Relaxed structures: R-3m NiBr2(0001) on P63/mmc MoS2(0001)

3 cells of NiBr2(0001) on 4 of MoS2(0001), with [01-10] along [11-20]; the film is strained by +0.6% and +0.6% in the plane and −0.7% along its normal. The learned potential PET-MAD placed the film on the substrate, for up to three pairs of terminations. DFT then relaxed up to 6 Å on each side of the interface, with the rest of the substrate held and the rest of the film rigid, and the same atoms of each slab alone.

The interface (18 Br, 16 Mo, 9 Ni and 32 S atoms), relaxed in r2SCAN+rVV10:
75
Lattice="6.3495 0 0 -3.1748 5.4989 0 0 0 53.76" pbc="T T F"
S 1.586 0.918 6.911
S 4.761 0.918 6.911
S -0.001 3.667 6.911
S 3.174 3.667 6.911
Mo -0.002 1.833 8.466
Mo 3.173 1.833 8.466
Mo -1.59 4.583 8.466
Mo 1.585 4.583 8.466
S 1.585 0.918 10.022
S 4.76 0.918 10.022
S -0.002 3.668 10.022
S 3.173 3.668 10.022
S 0 1.833 13.072
S 3.175 1.833 13.072
S -1.587 4.582 13.072
S 1.587 4.582 13.072
Mo 1.587 0.916 14.628
Mo 4.762 0.916 14.628
Mo 0 3.666 14.628
Mo 3.175 3.666 14.628
S 0 1.833 16.183
S 3.175 1.833 16.183
S -1.587 4.582 16.183
S 1.587 4.582 16.183
S 1.587 0.916 19.273
S 4.762 0.916 19.273
S 0 3.666 19.273
S 3.175 3.666 19.273
Mo 0 1.833 20.829
Mo 3.175 1.833 20.829
Mo -1.587 4.582 20.829
Mo 1.587 4.582 20.829
S 1.587 0.916 22.384
S 4.762 0.916 22.384
S 0 3.666 22.384
S 3.175 3.666 22.384
S 0.002 1.83 25.424
S 3.175 1.833 25.424
S -1.588 4.581 25.424
S 1.586 4.58 25.424
Mo 1.591 0.912 26.981
Mo 4.762 0.914 26.979
Mo -0.003 3.661 26.98
Mo 3.174 3.665 26.981
S 0.005 1.825 28.536
S 3.179 1.838 28.54
S -1.589 4.58 28.544
S 1.579 4.582 28.533
Br 2.448 0.784 31.973
Br -0.727 2.617 31.973
Br 2.448 4.45 31.973
Ni 4.564 0.784 33.382
Ni 1.39 2.617 33.382
Ni -1.785 4.45 33.382
Br 0.331 0.784 34.791
Br 3.506 2.617 34.791
Br 0.331 4.45 34.791
Br 4.564 0.784 38.002
Br 1.39 2.617 38.002
Br -1.785 4.45 38.002
Ni 0.331 0.784 39.411
Ni 3.506 2.617 39.411
Ni 0.331 4.45 39.411
Br 2.448 0.784 40.82
Br -0.727 2.617 40.82
Br 2.448 4.45 40.82
Br 0.331 0.784 44.031
Br 3.506 2.617 44.031
Br 0.331 4.45 44.031
Ni 2.448 0.784 45.44
Ni -0.727 2.617 45.44
Ni 2.448 4.45 45.44
Br 4.564 0.784 46.849
Br 1.39 2.617 46.849
Br -1.785 4.45 46.849

The strained slab of R-3m NiBr2(0001) alone (18 Br and 9 Ni atoms), relaxed in r2SCAN+rVV10:
27
Lattice="6.3495 0 0 -3.1748 5.4989 0 0 0 28" pbc="T T F"
Br 2.448 0.784 6.562
Br -0.727 2.617 6.562
Br 2.448 4.45 6.562
Ni 4.564 0.784 7.971
Ni 1.39 2.617 7.971
Ni -1.785 4.45 7.971
Br 0.331 0.784 9.38
Br 3.506 2.617 9.38
Br 0.331 4.45 9.38
Br 4.564 0.784 12.591
Br 1.39 2.617 12.591
Br -1.785 4.45 12.591
Ni 0.331 0.784 14
Ni 3.506 2.617 14
Ni 0.331 4.45 14
Br 2.448 0.784 15.409
Br -0.727 2.617 15.409
Br 2.448 4.45 15.409
Br 0.331 0.784 18.62
Br 3.506 2.617 18.62
Br 0.331 4.45 18.62
Ni 2.448 0.784 20.029
Ni -0.727 2.617 20.029
Ni 2.448 4.45 20.029
Br 4.564 0.784 21.438
Br 1.39 2.617 21.438
Br -1.785 4.45 21.438
